Relaxed structures: P63/mmc SrCuAs(10-12) on P41212 MgAs4(101)

4 cells of SrCuAs(10-12) on 2 of MgAs4(101), with [10-1-1] along [010]; the film is strained by −1.3% and −4.0% in the plane and +1.8% along its normal. The learned potential PET-MAD placed the film on the substrate, for up to three pairs of terminations. DFT then relaxed up to 6 Å on each side of the interface, with the rest of the substrate held and the rest of the film rigid, and the same atoms of each slab alone.

The interface (As224Cu64Mg40Sr64), relaxed in r2SCAN+rVV10:
392
Lattice="10.801 0 0 0 16.7407 0 0 0 60.48" pbc="T T F"
As 3.872 11.186 6.549
As 9.272 11.186 6.549
As 1.795 9.969 7.141
As 7.195 9.969 7.141
Mg 3.457 13.554 7.407
Mg 8.857 13.554 7.407
As 3.459 7.028 7.497
As 8.86 7.028 7.497
As 4.967 15.616 7.61
As 10.368 15.616 7.61
As 3.13 0.375 8.222
As 8.53 0.375 8.222
Mg 1.839 5.092 8.203
Mg 7.239 5.092 8.203
As 0.054 11.122 8.493
As 5.454 11.122 8.493
As 4.634 2.116 8.982
As 10.035 2.116 8.982
As 1.461 13.088 9.037
As 6.862 13.088 9.037
As 5.028 6.156 9.114
As 10.428 6.156 9.114
As 2.585 8.676 9.062
As 7.986 8.676 9.062
As 2.719 3.311 9.775
As 8.12 3.311 9.775
As 0.229 14.995 9.866
As 5.63 14.995 9.866
As 0.662 7.936 10.387
As 6.063 7.936 10.387
As 2.185 16.362 10.395
As 7.586 16.362 10.395
Mg 4.372 10.046 10.753
Mg 9.773 10.046 10.753
As 3.651 5.218 10.942
As 9.052 5.218 10.942
As 2.756 12.34 10.981
As 8.157 12.34 10.981
Mg 0.918 1.871 11.156
Mg 6.318 1.871 11.156
Mg 3.713 14.766 11.964
Mg 9.113 14.766 11.964
As 0.124 4.321 12.116
As 5.524 4.321 12.116
As 0.946 11.466 12.346
As 6.346 11.466 12.346
Mg 1.634 6.549 12.514
Mg 7.035 6.549 12.514
As 4.862 0.358 12.767
As 10.263 0.358 12.767
As 3.238 8.728 12.768
As 8.639 8.728 12.768
As 3.061 1.871 13.382
As 8.461 1.871 13.382
As 5.277 13.215 13.653
As 10.677 13.215 13.653
As 2.34 10.503 14.147
As 7.74 10.503 14.147
As 1.754 14.674 14.105
As 7.155 14.674 14.105
As 4.455 3.734 14.22
As 9.855 3.734 14.22
As 5.04 7.905 14.178
As 10.44 7.905 14.178
As 2.577 5.192 14.672
As 7.977 5.192 14.672
As 0.361 16.536 14.943
As 5.761 16.536 14.943
As 2.162 1.309 15.558
As 7.563 1.309 15.558
As 0.538 9.679 15.557
As 5.939 9.679 15.557
Mg 4.334 11.858 15.811
Mg 9.735 11.858 15.811
As 3.646 6.942 15.979
As 9.047 6.942 15.979
As 2.824 14.087 16.209
As 8.224 14.087 16.209
Mg 1.066 3.671 16.348
Mg 6.467 3.671 16.348
Mg 3.766 16.479 17.089
Mg 9.167 16.479 17.089
As 0.124 6.063 17.228
As 5.524 6.063 17.228
As 0.946 13.208 17.458
As 6.346 13.208 17.458
Mg 1.634 8.292 17.626
Mg 7.035 8.292 17.626
As 4.862 2.1 17.879
As 10.263 2.1 17.879
As 3.238 10.47 17.879
As 8.639 10.47 17.879
As 3.061 3.614 18.493
As 8.461 3.614 18.493
As 5.277 14.957 18.765
As 10.677 14.957 18.765
As 1.754 16.416 19.217
As 7.155 16.416 19.217
As 4.455 5.476 19.331
As 9.855 5.476 19.331
As 5.04 9.647 19.29
As 10.44 9.647 19.29
As 2.34 12.245 19.259
As 7.74 12.245 19.259
As 2.577 6.935 19.784
As 7.977 6.935 19.784
As 0.361 1.537 20.055
As 5.761 1.537 20.055
As 2.162 3.051 20.669
As 7.563 3.051 20.669
As 0.538 11.422 20.669
As 5.939 11.422 20.669
Mg 4.334 13.6 20.922
Mg 9.735 13.6 20.922
As 3.646 8.684 21.091
As 9.047 8.684 21.091
As 2.824 15.829 21.321
As 8.224 15.829 21.321
Mg 1.066 5.413 21.46
Mg 6.467 5.413 21.46
Mg 3.766 1.48 22.2
Mg 9.167 1.48 22.2
As 0.124 7.805 22.34
As 5.524 7.805 22.34
As 0.946 14.95 22.57
As 6.346 14.95 22.57
Mg 1.634 10.034 22.738
Mg 7.035 10.034 22.738
As 4.862 3.843 22.991
As 10.263 3.843 22.991
As 3.238 12.213 22.991
As 8.639 12.213 22.991
As 3.061 5.356 23.605
As 8.461 5.356 23.605
As 5.277 16.699 23.877
As 10.677 16.699 23.877
As 1.754 1.417 24.329
As 7.155 1.417 24.329
As 4.455 7.218 24.443
As 9.855 7.218 24.443
As 5.04 11.389 24.402
As 10.44 11.389 24.402
As 2.34 13.987 24.37
As 7.74 13.987 24.37
As 2.577 8.677 24.895
As 7.977 8.677 24.895
As 0.361 3.28 25.167
As 5.761 3.28 25.167
As 2.162 4.793 25.781
As 7.563 4.793 25.781
As 0.538 13.164 25.781
As 5.939 13.164 25.781
Mg 4.334 15.342 26.034
Mg 9.735 15.342 26.034
As 3.646 10.426 26.202
As 9.047 10.426 26.202
As 8.261 0.864 26.441
As 2.822 0.879 26.491
Mg 6.354 7.068 26.534
Mg 1.041 7.096 26.578
As 0.104 9.513 27.429
As 5.482 9.477 27.462
Mg 8.952 3.221 27.612
Mg 1.666 11.819 27.641
Mg 3.477 3.236 27.679
As 6.404 16.7 27.689
Mg 7.118 11.709 27.783
As 0.992 16.727 27.848
As 8.762 13.932 28.086
As 3.308 14.023 28.063
As 4.819 5.495 28.2
As 10.362 5.451 28.213
As 8.388 6.847 28.535
As 2.948 6.891 28.828
As 5.371 1.702 29.029
As 10.743 1.733 29.186
As 5.218 13.032 29.224
As 9.624 8.787 29.34
As 10.619 13.087 29.371
As 4.276 8.836 29.474
As 7.826 15.683 29.461
As 2.458 15.699 29.599
As 2.508 10.571 29.723
As 7.276 2.986 29.848
As 1.798 3.036 30.114
As 7.956 10.385 30.052
As 5.778 4.855 30.43
As 0.254 4.931 30.552
As 7.598 6.46 30.758
As 6.169 14.574 30.792
Mg 4.764 0.01 30.914
As 3.603 12.372 30.878
Mg 9.921 0.069 31.026
As 0.668 14.718 31.004
As 2.033 6.498 31.197
As 9.525 11.87 31.199
Mg 6.185 8.596 31.288
Mg 10.79 8.202 31.591
As 0.914 10.7 31.653
As 4.719 10.737 32.243
Sr 7.593 2.089 33.081
Cu 0.026 6.056 33.309
Cu 0.004 14.388 33.32
Cu 10.628 1.94 33.419
Sr 2.487 4.065 33.459
Sr 7.754 14.441 33.527
As 5.42 16.649 33.451
As 5.541 4.075 33.605
Sr 7.817 6.027 33.79
As 5.761 8.187 33.847
Sr 2.625 8.288 33.821
Cu 0.037 10.269 33.783
Sr 7.859 10.365 33.766
As 5.667 12.393 33.81
Sr 2.473 12.406 33.872
Sr 2.36 16.629 33.864
As 9.981 16.555 33.986
Cu 4.682 1.998 34.339
As 10.191 4.008 34.3
As 10.183 8.115 34.317
Cu 4.677 14.541 34.331
Cu 4.747 6.117 34.436
Cu 4.75 10.279 34.608
As 10.234 12.432 34.55
Cu 8.49 16.641 35.994
As 3.082 1.966 36.149
Cu 8.535 3.989 36.132
Cu 8.476 8.19 36.139
As 3.122 6.129 36.197
Cu 8.516 12.428 36.216
As 3.105 14.535 36.181
As 3.109 10.323 36.299
Sr 5.461 16.643 36.629
Sr 0.045 1.963 36.665
Sr 5.466 4.025 36.699
Sr 0.078 6.094 36.66
Sr 0.04 14.552 36.689
Sr 5.463 8.2 36.802
Sr 0.059 10.292 36.788
Sr 5.449 12.419 36.813
As 7.822 1.925 37.147
Cu 2.355 4.041 37.097
Cu 2.365 8.2 37.141
Cu 2.344 12.445 37.131
As 7.766 14.545 37.069
Cu 2.357 16.623 37.122
As 7.842 6.096 37.175
As 7.821 10.31 37.165
Cu 6.259 1.945 39.029
As 0.862 4.039 39.026
Cu 6.259 6.13 39.029
As 0.862 8.224 39.026
Cu 6.259 10.315 39.029
As 0.862 12.409 39.026
Cu 6.259 14.5 39.029
As 0.862 16.594 39.026
Sr 3.174 1.944 39.501
Sr 8.575 4.037 39.502
Sr 3.174 6.13 39.501
Sr 8.575 8.222 39.502
Sr 3.174 10.315 39.501
Sr 8.575 12.407 39.502
Sr 3.174 14.5 39.501
Sr 8.575 16.593 39.502
Cu 0.089 1.945 39.973
As 5.486 4.039 39.977
Cu 0.089 6.13 39.973
As 5.486 8.224 39.977
Cu 0.089 10.315 39.973
As 5.486 12.409 39.977
Cu 0.089 14.5 39.973
As 5.486 16.594 39.977
As 9.357 1.946 41.857
Cu 3.953 4.038 41.86
As 9.357 6.131 41.857
Cu 3.953 8.223 41.86
As 9.357 10.317 41.857
Cu 3.953 12.408 41.86
As 9.357 14.502 41.857
Cu 3.953 16.593 41.86
Sr 6.269 1.944 42.332
Sr 0.868 4.037 42.331
Sr 6.269 6.13 42.332
Sr 0.868 8.222 42.331
Sr 6.269 10.315 42.332
Sr 0.868 12.407 42.331
Sr 6.269 14.5 42.332
Sr 0.868 16.593 42.331
As 3.18 1.946 42.807
Cu 8.584 4.037 42.803
As 3.18 6.131 42.807
Cu 8.584 8.223 42.803
As 3.18 10.317 42.807
Cu 8.584 12.408 42.803
As 3.18 14.502 42.807
Cu 8.584 16.593 42.803
Cu 1.648 1.945 44.69
As 7.051 4.039 44.687
Cu 1.648 6.13 44.69
As 7.051 8.224 44.687
Cu 1.648 10.315 44.69
As 7.051 12.409 44.687
Cu 1.648 14.5 44.69
As 7.051 16.594 44.687
Sr 9.364 1.944 45.161
Sr 3.963 4.037 45.163
Sr 9.364 6.13 45.161
Sr 3.963 8.222 45.163
Sr 9.364 10.315 45.161
Sr 3.963 12.407 45.163
Sr 9.364 14.5 45.161
Sr 3.963 16.593 45.163
Cu 6.278 1.945 45.634
As 0.875 4.039 45.637
Cu 6.278 6.13 45.634
As 0.875 8.224 45.637
Cu 6.278 10.315 45.634
As 0.875 12.409 45.637
Cu 6.278 14.5 45.634
As 0.875 16.594 45.637
As 4.746 1.946 47.517
Cu 10.143 4.038 47.521
As 4.746 6.131 47.517
Cu 10.143 8.223 47.521
As 4.746 10.317 47.517
Cu 10.143 12.408 47.521
As 4.746 14.502 47.517
Cu 10.143 16.593 47.521
Sr 1.658 1.944 47.993
Sr 7.058 4.037 47.992
Sr 1.658 6.13 47.993
Sr 7.058 8.222 47.992
Sr 1.658 10.315 47.993
Sr 7.058 12.407 47.992
Sr 1.658 14.5 47.993
Sr 7.058 16.593 47.992
As 9.37 1.946 48.468
Cu 3.973 4.037 48.464
As 9.37 6.131 48.468
Cu 3.973 8.223 48.464
As 9.37 10.317 48.468
Cu 3.973 12.408 48.464
As 9.37 14.502 48.468
Cu 3.973 16.593 48.464
Cu 7.84 1.944 50.334
Cu 7.84 6.129 50.334
Cu 7.84 10.314 50.334
Cu 7.84 14.499 50.334
As 2.413 4.038 50.363
As 2.413 8.224 50.363
As 2.413 12.409 50.363
As 2.413 16.594 50.363
Sr 10.151 4.037 50.721
Sr 10.151 8.223 50.721
Sr 10.151 12.408 50.721
Sr 10.151 16.593 50.721
Sr 4.74 1.944 50.801
Sr 4.74 6.13 50.801
Sr 4.74 10.315 50.801
Sr 4.74 14.5 50.801
Cu 1.671 1.944 51.339
As 7.094 4.039 51.281
Cu 1.671 6.129 51.339
As 7.094 8.224 51.281
Cu 1.671 10.314 51.339
As 7.094 12.409 51.281
Cu 1.671 14.499 51.339
As 7.094 16.594 51.281
Cu 5.472 4.035 53.128
Cu 5.472 8.22 53.128
Cu 5.472 12.405 53.128
Cu 5.472 16.59 53.128
As 0.096 1.946 53.219
As 0.096 6.131 53.219
As 0.096 10.316 53.219
As 0.096 14.501 53.219
Sr 7.707 1.944 53.578
Sr 7.707 6.13 53.578
Sr 7.707 10.315 53.578
Sr 7.707 14.5 53.578
Cu 10.199 4.039 53.749
Cu 10.199 8.224 53.749
Cu 10.199 12.41 53.749
Cu 10.199 16.595 53.749
Sr 2.514 4.036 53.801
Sr 2.514 8.221 53.801
Sr 2.514 12.406 53.801
Sr 2.514 16.592 53.801
As 4.693 1.944 53.979
As 4.693 6.13 53.979
As 4.693 10.315 53.979
As 4.693 14.5 53.979

The interface (As224Cu64Mg40Sr64), relaxed in r2SCAN+rVV10:
392
Lattice="10.801 0 0 0 16.7407 0 0 0 61.44" pbc="T T F"
As 2.727 11.037 6.557
As 8.127 11.037 6.557
Mg 4.22 9.069 7.279
Mg 9.62 9.069 7.279
As 1.197 9.936 8.015
As 6.597 9.936 8.015
Mg 3.658 12.963 8.121
Mg 9.058 12.963 8.121
As 4.88 15.348 8.426
As 10.28 15.348 8.426
As 3.239 6.933 8.453
As 8.64 6.933 8.453
As 3.118 0.174 9.046
As 8.518 0.174 9.046
As 5.343 11.444 9.441
As 10.744 11.444 9.441
As 5.087 6.097 9.821
As 10.488 6.097 9.821
As 2.398 8.735 9.854
As 7.798 8.735 9.854
As 4.491 1.956 9.986
As 9.892 1.956 9.986
As 1.705 12.967 9.95
As 7.105 12.967 9.95
As 2.69 3.366 10.366
As 8.09 3.366 10.366
As 0.285 14.821 10.646
As 5.686 14.821 10.646
As 0.562 7.895 11.2
As 5.962 7.895 11.2
As 2.109 16.323 11.205
As 7.509 16.323 11.205
Mg 4.353 10.052 11.502
Mg 9.754 10.052 11.502
As 3.65 5.179 11.635
As 9.051 5.179 11.635
Mg 1.023 1.908 12.003
Mg 6.423 1.908 12.003
As 2.854 12.335 11.97
As 8.255 12.335 11.97
Mg 3.733 14.776 12.752
Mg 9.134 14.776 12.752
As 0.124 4.321 12.903
As 5.524 4.321 12.903
As 0.946 11.466 13.133
As 6.346 11.466 13.133
Mg 1.634 6.549 13.301
Mg 7.035 6.549 13.301
As 4.862 0.358 13.554
As 10.263 0.358 13.554
As 3.238 8.728 13.555
As 8.639 8.728 13.555
As 3.061 1.871 14.168
As 8.461 1.871 14.168
As 5.277 13.215 14.44
As 10.677 13.215 14.44
As 2.34 10.503 14.934
As 7.74 10.503 14.934
As 1.754 14.674 14.892
As 7.155 14.674 14.892
As 4.455 3.734 15.006
As 9.855 3.734 15.006
As 5.04 7.905 14.965
As 10.44 7.905 14.965
As 2.577 5.192 15.459
As 7.977 5.192 15.459
As 0.361 16.536 15.73
As 5.761 16.536 15.73
As 2.162 1.309 16.345
As 7.563 1.309 16.345
As 0.538 9.679 16.344
As 5.939 9.679 16.344
Mg 4.334 11.858 16.598
Mg 9.735 11.858 16.598
As 3.646 6.942 16.766
As 9.047 6.942 16.766
As 2.824 14.087 16.996
As 8.224 14.087 16.996
Mg 1.066 3.671 17.135
Mg 6.467 3.671 17.135
Mg 3.766 16.479 17.875
Mg 9.167 16.479 17.875
As 0.124 6.063 18.015
As 5.524 6.063 18.015
As 0.946 13.208 18.245
As 6.346 13.208 18.245
Mg 1.634 8.292 18.413
Mg 7.035 8.292 18.413
As 4.862 2.1 18.666
As 10.263 2.1 18.666
As 3.238 10.47 18.666
As 8.639 10.47 18.666
As 3.061 3.614 19.28
As 8.461 3.614 19.28
As 5.277 14.957 19.552
As 10.677 14.957 19.552
As 2.34 12.245 20.046
As 7.74 12.245 20.046
As 1.754 16.416 20.004
As 7.155 16.416 20.004
As 4.455 5.476 20.118
As 9.855 5.476 20.118
As 5.04 9.647 20.077
As 10.44 9.647 20.077
As 2.577 6.935 20.571
As 7.977 6.935 20.571
As 0.361 1.537 20.842
As 5.761 1.537 20.842
As 2.162 3.051 21.456
As 7.563 3.051 21.456
As 0.538 11.422 21.456
As 5.939 11.422 21.456
Mg 4.334 13.6 21.709
Mg 9.735 13.6 21.709
As 3.646 8.684 21.878
As 9.047 8.684 21.878
As 2.824 15.829 22.108
As 8.224 15.829 22.108
Mg 1.066 5.413 22.247
Mg 6.467 5.413 22.247
Mg 3.766 1.48 22.987
Mg 9.167 1.48 22.987
As 0.124 7.805 23.127
As 5.524 7.805 23.127
As 0.946 14.95 23.357
As 6.346 14.95 23.357
Mg 1.634 10.034 23.525
Mg 7.035 10.034 23.525
As 4.862 3.843 23.778
As 10.263 3.843 23.778
As 3.238 12.213 23.778
As 8.639 12.213 23.778
As 3.061 5.356 24.392
As 8.461 5.356 24.392
As 5.277 16.699 24.664
As 10.677 16.699 24.664
As 1.754 1.417 25.116
As 7.155 1.417 25.116
As 4.455 7.218 25.23
As 9.855 7.218 25.23
As 5.04 11.389 25.189
As 10.44 11.389 25.189
As 2.34 13.987 25.157
As 7.74 13.987 25.157
As 2.577 8.677 25.682
As 7.977 8.677 25.682
As 0.361 3.28 25.954
As 5.761 3.28 25.954
As 2.162 4.793 26.568
As 7.563 4.793 26.568
As 0.538 13.164 26.568
As 5.939 13.164 26.568
Mg 4.334 15.342 26.821
Mg 9.735 15.342 26.821
As 3.646 10.426 26.989
As 9.047 10.426 26.989
As 2.87 0.846 27.204
As 8.148 0.813 27.276
Mg 6.478 7.1 27.317
Mg 1.06 7.105 27.351
As 5.562 9.507 28.109
Mg 9.041 3.233 28.204
As 0.141 9.542 28.201
Mg 3.665 3.208 28.331
As 0.982 0.003 28.45
Mg 7.065 11.749 28.53
Mg 1.657 11.809 28.534
As 6.217 0.005 28.601
As 8.406 14.089 28.817
As 5.08 5.44 28.971
As 10.374 5.537 29.02
As 3.21 14.033 29.02
As 3.157 6.822 29.463
As 8.53 7.005 29.538
As 10.77 1.8 29.67
As 10.397 13.361 29.918
As 5.335 1.73 30.064
As 4.487 8.775 30.113
As 5.145 13.128 30.235
As 9.922 8.888 30.296
As 7.657 15.794 30.381
As 2.321 15.881 30.366
As 7.361 2.963 30.53
As 2.598 10.25 30.479
As 1.88 3.034 30.556
As 8.114 10.475 30.722
As 5.969 4.846 31.18
As 0.513 4.959 31.224
As 0.179 15.186 31.433
As 2.493 6.365 31.765
As 7.701 6.439 31.804
As 3.701 11.938 31.803
As 9.277 12.338 31.803
As 5.836 14.825 31.896
Mg 6.511 8.72 31.976
Mg 1.208 8.663 32.174
As 0.543 11.383 32.573
Sr 10.406 1.785 32.746
Mg 6.78 12.232 32.697
Mg 1.92 13.801 32.681
As 4.83 10.267 33.139
Sr 4.099 4.054 33.754
Cu 6.692 14.433 34.126
Sr 9.711 5.841 34.236
Cu 6.751 6.153 34.311
As 1.314 16.47 34.329
Cu 7.197 1.895 34.406
As 1.108 3.848 34.534
Sr 9.714 14.516 34.502
Sr 4.365 16.636 34.535
Cu 6.613 10.337 34.596
As 0.962 8.087 34.688
Sr 9.592 10.164 34.838
As 1.075 12.276 34.794
Sr 4.073 8.02 34.937
Sr 4.202 12.356 35.139
Cu 1.99 1.82 35.219
As 7.153 4.029 35.169
As 7.392 16.48 35.157
Cu 1.867 5.934 35.326
As 7.206 8.197 35.337
Cu 2.019 14.468 35.292
As 7.353 12.443 35.377
Cu 1.907 10.149 35.475
Cu 8.845 3.934 36.988
As 3.476 1.851 37.12
Cu 8.862 8.082 37.129
Cu 8.878 16.556 37.061
As 3.412 5.999 37.213
Cu 8.935 12.374 37.17
As 3.447 14.455 37.221
As 3.44 10.21 37.304
Sr 6.536 1.901 37.522
Sr 1.089 3.902 37.618
Sr 6.513 5.996 37.563
Sr 6.569 14.51 37.604
Sr 1.095 16.577 37.566
Sr 1.095 8.08 37.715
Sr 6.537 10.223 37.708
Sr 1.123 12.332 37.789
Cu 4.214 3.92 38.06
As 9.555 6.009 38.12
Cu 4.206 8.087 38.13
As 9.585 10.232 38.118
As 9.624 14.46 38.109
Cu 4.218 16.545 38.084
As 9.532 1.87 38.16
Cu 4.211 12.347 38.168
Cu 0.329 1.862 39.99
As 5.727 3.956 39.987
Cu 0.329 6.047 39.99
As 5.727 8.141 39.987
Cu 0.329 10.233 39.99
As 5.727 12.326 39.987
Cu 0.329 14.418 39.99
As 5.727 16.512 39.987
Sr 3.414 1.862 40.462
Sr 8.815 3.954 40.463
Sr 3.414 6.047 40.462
Sr 8.815 8.139 40.463
Sr 3.414 10.232 40.462
Sr 8.815 12.325 40.463
Sr 3.414 14.417 40.462
Sr 8.815 16.51 40.463
Cu 6.5 1.862 40.934
As 1.103 3.956 40.938
Cu 6.5 6.047 40.934
As 1.103 8.141 40.938
Cu 6.5 10.232 40.934
As 1.103 12.326 40.938
Cu 6.5 14.418 40.934
As 1.103 16.512 40.938
As 8.032 1.863 42.818
Cu 2.635 3.955 42.821
As 8.032 6.049 42.818
Cu 2.635 8.14 42.821
As 8.032 10.234 42.818
Cu 2.635 12.325 42.821
As 8.032 14.419 42.818
Cu 2.635 16.51 42.821
Sr 0.319 1.862 43.293
Sr 5.72 3.954 43.292
Sr 0.319 6.047 43.293
Sr 5.72 8.139 43.292
Sr 0.319 10.232 43.293
Sr 5.72 12.325 43.292
Sr 0.319 14.417 43.293
Sr 5.72 16.51 43.292
As 3.408 1.864 43.768
Cu 8.805 3.955 43.764
As 3.408 6.049 43.768
Cu 8.805 8.14 43.764
As 3.408 10.234 43.768
Cu 8.805 12.325 43.764
As 3.408 14.419 43.768
Cu 8.805 16.51 43.764
As 10.338 3.956 45.648
As 10.338 8.141 45.648
As 10.338 12.326 45.648
As 10.338 16.512 45.648
Cu 4.941 1.862 45.651
Cu 4.941 6.047 45.651
Cu 4.941 10.233 45.651
Cu 4.941 14.418 45.651
Sr 8.026 1.862 46.122
Sr 2.625 3.954 46.123
Sr 8.026 6.047 46.122
Sr 2.625 8.139 46.123
Sr 8.026 10.232 46.122
Sr 2.625 12.325 46.123
Sr 8.026 14.417 46.122
Sr 2.625 16.51 46.123
Cu 0.31 1.862 46.595
As 5.714 3.956 46.598
Cu 0.31 6.047 46.595
As 5.714 8.141 46.598
Cu 0.31 10.232 46.595
As 5.714 12.326 46.598
Cu 0.31 14.418 46.595
As 5.714 16.512 46.598
As 1.843 1.863 48.478
Cu 7.246 3.955 48.482
As 1.843 6.049 48.478
Cu 7.246 8.14 48.482
As 1.843 10.234 48.478
Cu 7.246 12.325 48.482
As 1.843 14.419 48.478
Cu 7.246 16.51 48.482
Sr 4.931 1.862 48.954
Sr 10.331 3.954 48.953
Sr 4.931 6.047 48.954
Sr 10.331 8.139 48.953
Sr 4.931 10.232 48.954
Sr 10.331 12.325 48.953
Sr 4.931 14.417 48.954
Sr 10.331 16.51 48.953
As 8.019 1.864 49.429
Cu 2.616 3.955 49.425
As 8.019 6.049 49.429
Cu 2.616 8.14 49.425
As 8.019 10.234 49.429
Cu 2.616 12.325 49.425
As 8.019 14.419 49.429
Cu 2.616 16.51 49.425
Cu 9.55 1.861 51.295
As 4.176 3.956 51.324
Cu 9.55 6.046 51.295
As 4.176 8.141 51.324
Cu 9.55 10.231 51.295
As 4.176 12.326 51.324
Cu 9.55 14.416 51.295
As 4.176 16.511 51.324
Sr 7.238 3.955 51.682
Sr 7.238 8.14 51.682
Sr 7.238 12.325 51.682
Sr 7.238 16.51 51.682
Sr 1.848 1.862 51.762
Sr 1.848 6.047 51.762
Sr 1.848 10.232 51.762
Sr 1.848 14.417 51.762
As 10.295 3.956 52.242
As 10.295 8.141 52.242
As 10.295 12.326 52.242
As 10.295 16.511 52.242
Cu 4.918 1.861 52.3
Cu 4.918 6.046 52.3
Cu 4.918 10.232 52.3
Cu 4.918 14.417 52.3
Cu 1.117 3.952 54.089
Cu 1.117 8.137 54.089
Cu 1.117 12.322 54.089
Cu 1.117 16.507 54.089
As 6.493 1.863 54.18
As 6.493 6.048 54.18
As 6.493 10.233 54.18
As 6.493 14.419 54.18
Sr 9.682 1.862 54.539
Sr 9.682 6.047 54.539
Sr 9.682 10.232 54.539
Sr 9.682 14.417 54.539
Cu 7.191 3.957 54.71
Cu 7.191 8.142 54.71
Cu 7.191 12.327 54.71
Cu 7.191 16.512 54.71
Sr 4.075 3.953 54.762
Sr 4.075 8.139 54.762
Sr 4.075 12.324 54.762
Sr 4.075 16.509 54.762
As 1.895 1.862 54.94
As 1.895 6.047 54.94
As 1.895 10.232 54.94
As 1.895 14.417 54.94
